Relaxed structures from a DFT study of HfBr4 adsorbed on amorphous SiO2 with 4.1 OH per nm²

They can include metastable forms and reference structures, such as a clean host or a free molecule. Learned potentials proposed many of the starting structures, and made any amorphous part.

A slab (Br4H12HfO60Si29), relaxed in r2SCAN+rVV10 with the first 34 atoms held:
106
Lattice="12.0481 0 0 -0.1842 12.0409 0 0 0 32" pbc="T T F"
H 6.495 8.504 5
H 1.397 2.37 5.221
H 5.891 4.253 5.189
H 11.44 11.547 5.236
O 0.269 11.591 5.618
O 0.771 2.226 5.933
O 8.161 3.645 6.092
H 10.633 4.226 6.212
Si 6.606 3.958 6.436
Si 6.571 8.685 6.449
Si 0.771 0.764 6.654
O 7.192 10.182 6.744
H 2.94 4.14 6.884
Si 9.444 3.98 7.027
O 5.941 2.668 7.147
O 7.549 7.546 7.092
O 5.076 8.57 7.086
O 2.237 0.405 7.21
O 6.488 5.182 7.481
O 9.145 0.083 7.704
O 11.695 0.874 7.784
O 9.067 5.368 7.81
O 3.884 10.753 7.875
O 9.703 2.679 7.951
Si 7.654 6.183 7.968
Si 7.948 10.878 8
Si 3.326 0.06 8.346
Si 10.2 1.178 8.301
Si 4.285 9.267 8.312
O 8.806 9.659 8.647
O 2.967 8.441 8.835
O 6.863 11.426 9.101
O 5.329 9.28 9.562
O 2.308 11.819 9.685
Si 3.013 4.293 8.328
O 3.037 5.889 8.469
O 4.478 1.159 8.661
Si 5.364 2.515 8.666
O 4.379 3.741 8.989
O 1.8 3.58 9.131
O 7.318 6.427 9.535
Si 2.855 7.02 9.574
O 6.533 2.647 9.794
O 10.358 1.101 9.901
Si 9.19 9.499 10.215
O 1.406 6.783 10.258
O 10.672 10.026 10.468
O 11.752 3.267 10.568
O 4.133 7.049 10.594
O 9.062 3.208 10.717
Si 1.32 3.304 10.66
O 9.017 7.979 10.712
Si 7.105 11.515 10.713
Si 10.458 2.372 10.912
Si 7.689 7.088 10.945
Si 4.964 8.414 10.928
O 7.972 0.888 10.997
Si 7.635 2.465 10.971
Si 1.987 0.285 11.127
O 8.145 10.355 11.108
O 1.975 1.914 11.207
O 0.3 11.818 11.325
O 6.425 7.981 11.516
O 1.755 4.57 11.602
Si 1.179 6.092 11.716
Si 11.416 10.598 11.784
O 5.875 11.396 11.772
O 4.024 9.279 11.906
O 8.033 6.056 12.138
O 11.703 6.046 12.288
O 0.207 9.332 12.332
O 2.697 11.584 12.251
O 10.649 1.856 12.419
O 7.192 2.815 12.488
O 1.91 7.167 12.703
O 10.358 11.243 12.831
Si 3.306 10.267 12.979
H 7.256 8.316 13.288
Si 1.085 8.428 13.356
Si 5.815 11.473 13.416
Si 10.27 0.687 13.465
O 8.669 0.822 13.736
Si 8.286 6.379 13.709
Si 7.444 1.914 13.841
Si 11.407 6.261 13.892
O 2.22 9.462 13.877
O 6.154 0.927 13.953
O 7.886 7.982 13.956
O 7.002 10.479 14.041
O 4.453 10.841 13.951
H 7.894 10.87 13.963
O 9.814 6.233 14.133
O 0.011 7.703 14.344
O 0.065 5.022 14.638
O 7.346 5.447 14.635
O 11.167 0.954 14.773
H 7.51 3.795 15.044
H 6.531 5.871 14.958
O 7.661 2.834 15.118
Br 5.043 7.808 15.132
H 11.024 0.368 15.523
H -0.022 4.884 15.582
Hf 7.193 9.066 15.888
Br 9.555 10.075 15.863
Br 6.056 10.754 17.279
Br 7.881 7.286 17.47

A slab (Br4H12HfO60Si29), relaxed in r2SCAN+rVV10 with the first 34 atoms held:
106
Lattice="12.0481 0 0 -0.1842 12.0409 0 0 0 32" pbc="T T F"
H 6.495 8.504 5
H 1.397 2.37 5.221
H 5.891 4.253 5.189
H 11.44 11.547 5.236
O 0.269 11.591 5.618
O 0.771 2.226 5.933
O 8.161 3.645 6.092
H 10.633 4.226 6.212
Si 6.606 3.958 6.436
Si 6.571 8.685 6.449
Si 0.771 0.764 6.654
O 7.192 10.182 6.744
H 2.94 4.14 6.884
Si 9.444 3.98 7.027
O 5.941 2.668 7.147
O 7.549 7.546 7.092
O 5.076 8.57 7.086
O 2.237 0.405 7.21
O 6.488 5.182 7.481
O 9.145 0.083 7.704
O 11.695 0.874 7.784
O 9.067 5.368 7.81
O 3.884 10.753 7.875
O 9.703 2.679 7.951
Si 7.654 6.183 7.968
Si 7.948 10.878 8
Si 3.326 0.06 8.346
Si 10.2 1.178 8.301
Si 4.285 9.267 8.312
O 8.806 9.659 8.647
O 2.967 8.441 8.835
O 6.863 11.426 9.101
O 5.329 9.28 9.562
O 2.308 11.819 9.685
Si 3.018 4.299 8.33
O 3.009 5.895 8.459
O 4.471 1.166 8.662
Si 5.364 2.518 8.668
O 4.392 3.755 8.984
O 1.818 3.589 9.156
O 7.329 6.412 9.537
Si 2.846 7.021 9.575
O 6.531 2.624 9.808
O 10.359 1.095 9.901
Si 9.201 9.48 10.214
O 1.405 6.783 10.283
O 11.739 3.283 10.536
O 10.684 10.009 10.492
O 4.135 7.033 10.572
O 9.057 3.191 10.75
Si 1.308 3.316 10.672
O 9.01 7.965 10.716
Si 7.113 11.496 10.705
Si 10.467 2.371 10.902
Si 4.961 8.397 10.915
O 7.982 0.866 11.022
Si 7.631 2.439 10.985
Si 7.661 7.092 10.953
Si 2.018 0.284 11.143
O 8.176 10.36 11.104
O 1.947 1.915 11.217
O 0.347 11.773 11.386
O 6.419 8.002 11.48
O 1.692 4.574 11.647
O 5.88 11.362 11.747
Si 1.177 6.122 11.757
Si 11.435 10.564 11.811
O 3.994 9.264 11.868
O 7.965 6.065 12.169
O 2.786 11.631 12.258
O 10.726 1.839 12.395
O 11.714 6.136 12.369
O 0.202 9.292 12.369
O 7.194 2.761 12.516
O 1.958 7.187 12.714
O 10.374 11.216 12.88
Si 3.367 10.282 12.961
Si 1.16 8.448 13.381
Si 5.94 11.312 13.395
Si 10.354 0.697 13.464
H 8.031 10.536 13.613
Si 8.213 6.5 13.709
O 8.786 0.915 13.812
Si 7.447 1.837 13.839
Br 4.775 5.412 13.755
O 9.712 7.046 13.849
Si 11.242 6.528 13.901
O 2.256 9.526 13.867
O 7.135 10.299 13.883
O 4.565 10.711 13.945
O 6.253 0.765 13.984
H 7.116 8.581 14.127
O 7.127 7.604 14.269
O 0.143 7.75 14.44
O 11.315 0.95 14.732
H 7.83 4.383 14.793
O 7.796 5.38 14.808
O 11.238 5.241 14.867
O 7.542 2.845 15.104
H 0.004 4.834 15.169
H 11.307 0.352 15.48
H 6.814 2.955 15.745
Hf 5.982 6.393 15.829
Br 4.177 8.017 16.33
Br 5.534 4.317 17.209
Br 7.688 7.371 17.427

A slab (Br4H12HfO60Si29), relaxed in r2SCAN+rVV10 with the first 34 atoms held:
106
Lattice="12.0481 0 0 -0.1842 12.0409 0 0 0 32" pbc="T T F"
H 6.495 8.504 5
H 1.397 2.37 5.221
H 5.891 4.253 5.189
H 11.44 11.547 5.236
O 0.269 11.591 5.618
O 0.771 2.226 5.933
O 8.161 3.645 6.092
H 10.633 4.226 6.212
Si 6.606 3.958 6.436
Si 6.571 8.685 6.449
Si 0.771 0.764 6.654
O 7.192 10.182 6.744
H 2.94 4.14 6.884
Si 9.444 3.98 7.027
O 5.941 2.668 7.147
O 7.549 7.546 7.092
O 5.076 8.57 7.086
O 2.237 0.405 7.21
O 6.488 5.182 7.481
O 9.145 0.083 7.704
O 11.695 0.874 7.784
O 9.067 5.368 7.81
O 3.884 10.753 7.875
O 9.703 2.679 7.951
Si 7.654 6.183 7.968
Si 7.948 10.878 8
Si 3.326 0.06 8.346
Si 10.2 1.178 8.301
Si 4.285 9.267 8.312
O 8.806 9.659 8.647
O 2.967 8.441 8.835
O 6.863 11.426 9.101
O 5.329 9.28 9.562
O 2.308 11.819 9.685
Si 3.008 4.292 8.332
O 2.992 5.887 8.475
O 4.471 1.166 8.662
Si 5.365 2.518 8.669
O 4.381 3.748 8.988
O 1.801 3.582 9.155
O 7.318 6.417 9.536
Si 2.844 7.025 9.58
O 6.53 2.635 9.808
O 10.357 1.086 9.901
Si 9.2 9.469 10.213
O 1.402 6.81 10.296
O 10.695 9.977 10.477
O 11.734 3.258 10.576
O 4.13 7.033 10.581
Si 1.301 3.306 10.674
O 8.999 7.956 10.712
Si 7.114 11.489 10.705
O 9.058 3.176 10.775
Si 10.457 2.341 10.928
Si 4.959 8.405 10.913
O 7.975 0.863 11.009
Si 7.622 2.433 10.996
Si 7.651 7.084 10.964
Si 2.015 0.286 11.14
O 8.189 10.363 11.103
O 1.966 1.919 11.226
O 0.335 11.791 11.348
O 6.406 8.004 11.488
O 1.684 4.581 11.635
O 5.878 11.339 11.74
Si 1.166 6.125 11.752
Si 11.46 10.553 11.776
O 3.971 9.264 11.854
O 7.92 6.055 12.176
O 0.3 9.305 12.292
O 2.76 11.625 12.272
O 10.713 1.788 12.418
O 11.701 6.152 12.353
O 7.16 2.743 12.515
O 1.964 7.146 12.749
O 10.41 11.171 12.863
Si 3.369 10.282 12.961
Br 4.804 4.888 13.399
Si 1.183 8.457 13.361
Si 5.947 11.299 13.393
Si 10.302 0.624 13.466
H 8.016 10.463 13.605
Si 8.21 6.496 13.73
O 9.673 7.225 13.73
O 8.733 0.846 13.764
Si 11.166 6.648 13.829
Si 7.423 1.829 13.855
O 2.291 9.496 13.891
O 7.114 10.275 13.889
O 4.566 10.696 13.943
O 6.219 0.755 13.968
H 7.017 8.385 14.137
O 7.085 7.443 14.361
O 0.111 7.814 14.396
O 8.33 5.162 14.657
O 11.187 0.716 14.814
Br 1.565 3.141 14.9
O 11.074 5.387 14.858
H 7.632 3.701 15.019
H 11.839 4.807 14.974
H 9.241 5.008 14.96
O 7.487 2.741 15.161
Hf 3.53 4.553 15.447
H 10.907 1.314 15.509
Br 2.758 6.693 16.336
Br 4.836 3.415 17.153

A slab (H12O60Si29), relaxed in r2SCAN+rVV10 with the first 34 atoms held:
101
Lattice="12.0481 0 0 -0.1842 12.0409 0 0 0 28" pbc="T T F"
H 6.495 8.504 5
H 1.397 2.37 5.221
H 5.891 4.253 5.189
H 11.44 11.547 5.236
O 0.269 11.591 5.618
O 0.771 2.226 5.933
O 8.161 3.645 6.092
H 10.633 4.226 6.212
Si 6.606 3.958 6.436
Si 6.571 8.685 6.449
Si 0.771 0.764 6.654
O 7.192 10.182 6.744
H 2.94 4.14 6.884
Si 9.444 3.98 7.027
O 5.941 2.668 7.147
O 7.549 7.546 7.092
O 5.076 8.57 7.086
O 2.237 0.405 7.21
O 6.488 5.182 7.481
O 9.145 0.083 7.704
O 11.695 0.874 7.784
O 9.067 5.368 7.81
O 3.884 10.753 7.875
O 9.703 2.679 7.951
Si 7.654 6.183 7.968
Si 7.948 10.878 8
Si 3.326 0.06 8.346
Si 10.2 1.178 8.301
Si 4.285 9.267 8.312
O 8.806 9.659 8.647
O 2.967 8.441 8.835
O 6.863 11.426 9.101
O 5.329 9.28 9.562
O 2.308 11.819 9.685
Si 3.023 4.287 8.323
O 3.028 5.884 8.447
O 4.472 1.163 8.66
Si 5.366 2.513 8.664
O 4.391 3.747 8.991
O 1.817 3.557 9.124
O 7.331 6.418 9.539
Si 2.853 7.013 9.556
O 6.538 2.626 9.79
O 10.359 1.103 9.902
O 1.4 6.768 10.234
Si 9.171 9.494 10.225
O 11.757 3.275 10.544
O 10.642 10.046 10.522
Si 1.327 3.29 10.648
O 4.128 7.027 10.573
O 9.056 3.201 10.727
O 9.014 7.972 10.7
Si 7.085 11.511 10.711
Si 10.462 2.385 10.895
Si 4.97 8.389 10.913
O 7.975 0.875 11.026
Si 7.629 2.451 10.975
Si 7.689 7.079 10.965
Si 1.99 0.265 11.137
O 8.121 10.35 11.109
O 1.964 1.899 11.216
O 0.302 11.803 11.361
O 6.405 7.944 11.508
O 1.765 4.556 11.591
Si 1.181 6.08 11.69
O 5.826 11.41 11.729
Si 11.396 10.604 11.834
O 4.01 9.237 11.892
O 8.043 6.043 12.15
O 11.714 6.023 12.271
O 2.706 11.563 12.26
O 10.687 1.884 12.407
O 0.177 9.337 12.392
O 7.16 2.814 12.482
O 1.914 7.159 12.673
O 10.364 11.274 12.915
Si 3.328 10.239 12.971
Si 1.087 8.402 13.358
Si 5.869 11.403 13.386
Si 10.282 0.752 13.476
Si 8.384 6.467 13.697
O 8.708 0.933 13.8
Si 7.397 1.926 13.845
H 7.594 8.666 13.816
H 7.962 10.746 13.773
O 6.173 0.867 13.944
Si 11.448 6.189 13.895
O 8.343 8.057 13.902
O 2.243 9.423 13.876
O 7.062 10.428 13.911
O 4.504 10.757 13.94
O 9.87 6.016 14.125
O 0.035 7.642 14.347
H 6.445 5.764 14.575
O 0.212 5.075 14.739
O 7.388 5.609 14.678
O 11.212 1.062 14.765
H 11.938 4.17 14.751
H 7.49 3.854 14.996
O 7.474 2.887 15.117
H 11.108 0.542 15.563
